Relaxed structures from a DFT study of interstitial O in a stack of amorphous Al2O3 between TaN(001) electrodes

They can include metastable forms and reference structures, such as a clean host or a free molecule. Learned potentials proposed many of the starting structures, and made any amorphous part.

A periodic cell (Al74N65O111Ta65), relaxed in r2SCAN:
315
Lattice="11.2093 0 0 0 11.2093 0 0.1236 -0.2526 26.5632" pbc="T T T"
N 6.235 4.518 0.036
N 9.611 9.665 0.041
N 7.112 0.207 0.123
Ta 1.961 1.444 0.139
Ta 6.518 2.278 0.059
Ta 10.858 3.052 0.085
N 1.837 3.629 0.062
Ta 4.089 4.038 0.113
Ta 8.348 5.06 0.068
Ta 5.803 6.692 0.107
Ta 4.987 11.042 0.118
Ta 9.286 0.625 0.185
Ta 1.449 5.788 0.161
Ta 10.04 7.476 0.163
Ta 3.202 8.206 0.17
Ta 0.51 10.248 0.192
Ta 8.777 2.934 1.984
Ta 10.348 5.452 2.004
N 7.609 9.277 1.983
Ta 4.58 2.036 2.069
Ta 3.387 6.271 2.147
Ta 7.807 7.094 2.114
N 2.58 1.5 2.168
Ta 1.711 3.444 2.23
Ta 5.999 4.388 2.223
N 5.602 6.586 2.243
Ta 1.045 7.739 2.244
N 3.185 8.541 2.25
Ta 5.418 8.815 2.191
N 0.567 9.718 2.228
Ta 9.668 9.905 2.188
Ta 2.445 10.644 2.217
N 4.721 10.954 2.171
N 9.042 0.809 2.347
N 6.759 2.349 2.284
N 10.827 3.315 2.336
N 1.321 5.525 2.323
N 9.983 7.628 2.332
Ta 6.943 0.158 2.352
Ta 11.189 1.165 2.353
N 3.807 4.114 2.386
N 8.176 4.974 2.356
N 10.503 5.425 4.245
Ta 7.311 9.354 4.162
Ta 2.057 1.447 4.284
N 4.296 1.855 4.343
N 8.657 2.763 4.329
Ta 5.715 6.852 4.33
Ta 2.964 8.329 4.349
Ta 0.414 10.311 4.301
Ta 4.928 11.053 4.345
N 6.171 4.657 4.404
Ta 1.434 5.934 4.441
N 3.615 6.187 4.391
N 7.824 7.136 4.405
N 2.654 10.539 4.441
Ta 9.174 0.594 4.514
Ta 6.486 2.422 4.478
N 1.78 3.652 4.519
Ta 4.072 3.97 4.533
Ta 9.963 7.453 4.529
N 0.805 8.112 4.457
N 5.147 8.924 4.474
N 9.51 9.621 4.468
N 7.028 0.284 4.631
Ta 10.743 3.36 4.58
Ta 8.364 4.955 4.576
N 11.185 1.215 4.695
N 7.381 9.277 6.211
N 2.327 1.452 6.515
Ta 10.286 5.374 6.512
N 1.226 5.672 6.549
N 5.602 6.653 6.5
N 3.262 8.513 6.467
Ta 4.409 2.071 6.643
N 6.594 2.162 6.613
Ta 8.602 2.942 6.582
N 3.848 4.255 6.633
Ta 6.052 4.394 6.626
Ta 3.318 6.37 6.578
Ta 1.046 7.939 6.637
N 0.399 10.063 6.552
N 4.795 11.051 6.628
N 10.796 3.178 6.666
N 8.105 5.066 6.738
Ta 7.816 7.249 6.69
N 10.052 7.578 6.716
N 9.16 0.732 6.751
Ta 1.771 3.556 6.812
Ta 5.383 8.898 6.782
Ta 9.401 9.707 6.786
Ta 2.573 10.519 6.83
Ta 7.016 0.063 6.912
Ta 0.204 1.032 6.92
Ta 1.445 5.849 8.639
Ta 5.728 6.864 8.595
Ta 6.418 2.505 8.736
Ta 10.952 3.32 8.744
Ta 3.07 8.526 8.675
N 8.614 2.969 8.836
Ta 3.87 4.181 8.765
N 6.03 4.665 8.826
Ta 8.107 5.292 8.794
N 3.559 6.361 8.758
Ta 9.689 7.667 8.825
Ta 0.537 10.28 8.784
Ta 8.983 0.581 8.904
Ta 2.125 1.709 8.882
N 4.316 1.996 8.901
N 10.386 5.457 8.862
N 0.894 8.014 8.937
Ta 4.947 11.005 8.869
N 5.176 8.889 9.043
Ta 7.352 9.376 9.026
N 1.785 3.804 9.059
N 9.602 9.791 9.072
N 2.682 10.717 9.123
N 6.935 0.358 9.15
N 11.144 1.179 9.161
N 7.563 7.177 9.638
O 6.6 2.766 10.837
Al 8.534 2.999 10.836
O 10.645 3.43 10.844
O 1.188 5.931 10.839
O 9.194 1.262 10.909
O 3.883 4.462 10.931
O 8.553 4.904 10.898
Al 10.512 5.378 10.92
O 10.241 7.364 10.877
Al 0.899 7.92 10.876
O 2.928 8.502 10.936
O 1.684 1.731 11.012
O 0.85 9.899 11.036
Al 2.764 10.416 11.017
O 4.603 10.883 10.989
Al 11.037 1.588 11.096
O 7.494 9.34 11.174
Al 7.215 7.615 11.303
Al 5.233 3.564 11.69
Al 2.479 5.122 11.853
O 5.644 7.665 12.119
Al 5.31 0.579 12.305
Al 3.926 7.809 12.284
O 4.359 2.133 12.383
O 2.636 0.024 12.625
O 7.118 0.369 12.627
Al 2.503 1.935 12.584
O 11.086 0.646 12.72
O 8.572 3.156 12.664
O 10.242 5.653 12.712
O 0.622 7.99 12.699
Al 0.192 10.03 12.75
Al 8.073 10.044 12.659
Al 8.574 5.016 12.78
O 7.996 6.923 12.76
Al 10.013 7.498 12.838
O 9.722 9.415 12.776
O 1.982 3.806 12.919
O 5.928 4.576 12.917
O 2.87 6.524 12.866
Al 8.02 1.695 13.384
O 3.355 8.853 13.606
Al 6.518 7.608 13.719
Al 1.908 7.852 13.922
O 4.908 0.049 14.009
O 7.489 9.074 14.136
Al 3.271 10.52 14.097
O 1.716 1.772 14.297
Al 11.017 1.279 14.373
O 6.685 2.284 14.428
Al 6.558 4.04 14.4
O 1.025 9.7 14.417
O 9.094 0.791 14.474
O 8.107 4.896 14.497
Al 1.258 3.796 14.585
O 5.202 7.311 14.692
O 10.793 2.981 14.791
O 9.945 7.576 14.757
Al 5.637 1.105 15.218
O 1.567 7.158 15.498
Al 8.495 8.333 15.463
O 2.818 11.048 15.723
Al 11.055 6.541 15.759
Al 2.651 1.689 15.913
O 2.474 3.529 15.866
Al 8.577 0.189 16.039
O 11.226 0.472 15.982
O 4.442 2.105 16.009
O 6.075 4.689 16.016
Al 10.191 4.026 16.081
O 7.426 7.013 16.06
Al 1.209 10.362 16.067
O 3.872 5.622 16.17
Al 5.429 6.486 16.151
O 6.777 0.261 16.289
Al 7.895 5.256 16.26
Al 4.133 3.901 16.513
O 8.467 3.559 16.616
O 8.819 9.721 16.571
O 9.624 5.684 16.664
Al 2.494 6.344 16.821
O 9.246 1.138 17.376
O 1.789 1.498 17.49
Al 11.135 1.537 17.48
O 11.16 7.269 17.501
O 10.954 3.33 17.561
O 0.976 9.75 17.734
O 5.487 7.052 17.818
Al 8.182 2.44 17.902
O 2.922 7.682 17.904
Al 6.16 0.239 18.01
O 6.489 2.031 18.179
O 1.92 5.322 18.173
O 4.221 3.842 18.261
Al 9.694 6.52 18.313
O 4.875 10.372 18.318
Al 1.264 8.079 18.358
Al 8.703 9.672 18.392
O 8.541 7.936 18.482
O 8.02 5.612 18.62
Al 0.543 4.4 18.712
Al 6.991 7.116 18.699
O 7.473 10.811 19.044
Al 2.379 1.577 19.171
Al 4.346 7.544 19.219
O 11.158 1.077 19.251
Al 5.38 2.914 19.323
Al 0.512 10.549 19.33
O 4.142 1.539 19.429
O 10.101 9.799 19.372
O 8.791 2.917 19.507
O 1.707 3.255 19.534
Al 3.103 4.64 19.487
O 10.632 5.552 19.542
O 2.249 -0.175 19.626
Al 3.938 10.423 19.756
O 6.262 4.33 20.005
Al 7.978 4.461 19.994
O 6.154 7.902 20.005
O 4.067 6.006 20.065
O 1.111 7.742 20.056
O 3.502 8.767 20.299
Al 9.923 1.796 20.407
Al 7.385 0.105 20.884
O 6.353 1.791 20.913
O 4.058 3.589 20.875
O 9.165 0.391 21.099
O 1.645 5.134 21.107
Al 0.189 6.481 21.093
O 0.55 10.085 21.129
Al 9.833 9.661 21.176
O 4.644 -0.149 21.262
O 2.343 1.634 21.333
Al 4.288 1.704 21.276
O 10.827 3.003 21.317
Al 5.114 5.045 21.263
Al 1.43 3.288 21.366
Al 2.009 8.654 21.376
O 7.889 9.506 21.396
O 10.179 7.821 21.477
O 8.42 4.966 21.574
Al 6.755 8.054 21.709
Al 1.619 0.11 21.898
O 5.935 6.42 22.047
Al 9.654 3.964 22.404
O 10.82 5.353 22.621
O 1.499 7.365 22.57
O 2.609 10.035 22.617
O 6.85 0.137 22.72
O 8.502 2.603 22.717
Al 6.625 2.303 22.761
O 5.4 8.744 22.762
Al 5.218 10.504 22.84
O 6.115 4.133 22.874
Al 1.981 5.384 22.923
O 7.962 7.293 22.903
O 0.427 0.812 22.984
O 4.792 1.867 22.965
O 1.751 3.544 23.095
O 3.768 5.633 23.068
Al 7.371 5.598 23.057
Al 9.557 7.88 23.129
O 9.82 9.726 23.114
Al 4.705 7.223 23.476
Al 8.193 10.504 23.519
Al 0.994 2.204 24.01
Al 4.877 4.579 24.172
O 8.727 4.909 24.24
Al 10.864 10.924 24.155
O 10.631 3.07 24.363
Al 10.612 5.346 24.436
Al 1.219 7.683 24.442
O 4.506 10.876 24.436
O 9.169 0.486 24.464
Al 8.774 2.304 24.471
O 5.785 6.204 24.549
O 10.504 7.262 24.484
O 3.224 8.127 24.501
Al 2.833 9.995 24.477
O 2.446 1.292 24.571
Al 4.179 1.682 24.58
O 6.911 2.103 24.578
O 1.339 5.793 24.568
O 7.561 9.328 24.579
O 0.942 9.61 24.561
N 0.15 0.718 25.752
N 10.653 5.038 26.309
N 8.798 2.566 26.358
N 8.045 6.943 26.43
Ta 7.492 8.989 26.448
N 4.399 1.604 26.454
N 3.742 5.88 26.531
N 1.153 7.748 26.482
N 5.39 8.598 26.509
N 2.844 10.253 26.468
